Relaxed structures: Im-3m Cr(111) on Cmcm ScSi(010)

2 cells of Cr(111) on 2 of ScSi(010), with [10-1] along [100]; the film is strained by +1.4% and −4.5% in the plane and +1.7% along its normal. The learned potential PET-MAD placed the film on the substrate, for up to three pairs of terminations. DFT then relaxed up to 6 Å on each side of the interface, with the rest of the substrate held and the rest of the film rigid, and the same atoms of each slab alone.

The interface (Cr28Sc12Si12), relaxed in r2SCAN+rVV10:
52
Lattice="0 3.986 0 -7.3257 0 0 0 0 38.4" pbc="T T F"
Sc -6.417 0.004 6.505
Sc -2.754 0.004 6.505
Si -4.584 1.996 6.956
Si -0.921 1.996 6.956
Si -6.416 1.994 8.547
Si -2.753 1.994 8.547
Sc -4.584 0 9.143
Sc -0.921 0 9.143
Sc -6.41 1.993 11.3
Sc -2.747 1.993 11.3
Si -4.579 0 11.879
Si -0.916 0 11.879
Si -6.41 0 13.473
Si -2.747 0 13.473
Sc -4.579 1.993 14.052
Sc -0.916 1.993 14.052
Sc -6.415 0 16.184
Sc -2.7 0 16.245
Si -4.487 1.993 16.777
Si -0.982 1.993 16.918
Si -6.354 1.992 18.203
Sc -4.673 3.985 18.836
Si -2.645 1.992 18.92
Sc -0.598 3.985 19.147
Cr -2.841 0 20.651
Cr -6.386 1.993 20.66
Cr -1.552 1.993 21.408
Cr -5.265 0 21.557
Cr -4.019 1.993 22.326
Cr -0.363 3.986 22.313
Cr -2.794 0 23.186
Cr -6.482 1.993 23.22
Cr -1.586 1.993 24.044
Cr -5.249 0 24.07
Cr -0.375 0 24.916
Cr -4.029 1.993 24.907
Cr -2.813 0 25.775
Cr -6.479 1.993 25.783
Cr -5.261 0 26.628
Cr -1.598 1.993 26.628
Cr -0.377 0 27.495
Cr -4.04 1.993 27.495
Cr -2.819 0 28.361
Cr -6.482 1.993 28.361
Cr -5.261 0 29.228
Cr -1.598 1.993 29.228
Cr -0.377 0 30.094
Cr -4.04 1.993 30.094
Cr -2.819 0 30.961
Cr -6.482 1.993 30.961
Cr -5.261 0 31.827
Cr -1.598 1.993 31.827

The strained slab of Im-3m Cr(111) alone (Cr28), relaxed in r2SCAN+rVV10:
28
Lattice="0 3.986 0 -7.3257 0 0 0 0 25.6" pbc="T T F"
Cr -2.805 0.004 7.201
Cr -6.468 1.997 7.201
Cr -5.238 0.004 8.139
Cr -1.575 1.998 8.139
Cr -0.355 0.005 8.877
Cr -4.018 1.998 8.877
Cr -2.808 0.005 9.807
Cr -6.471 1.998 9.807
Cr -5.245 0.004 10.657
Cr -1.582 1.998 10.657
Cr -0.367 0.004 11.509
Cr -4.03 1.998 11.509
Cr -2.809 0.004 12.383
Cr -6.472 1.998 12.383
Cr -5.253 0.004 13.233
Cr -1.59 1.998 13.233
Cr -0.369 0.004 14.1
Cr -4.032 1.998 14.1
Cr -2.811 0.004 14.966
Cr -6.474 1.998 14.966
Cr -5.253 0.004 15.833
Cr -1.59 1.998 15.833
Cr -0.369 0.004 16.699
Cr -4.032 1.998 16.699
Cr -2.811 0.004 17.566
Cr -6.474 1.998 17.566
Cr -5.253 0.004 18.432
Cr -1.59 1.998 18.432
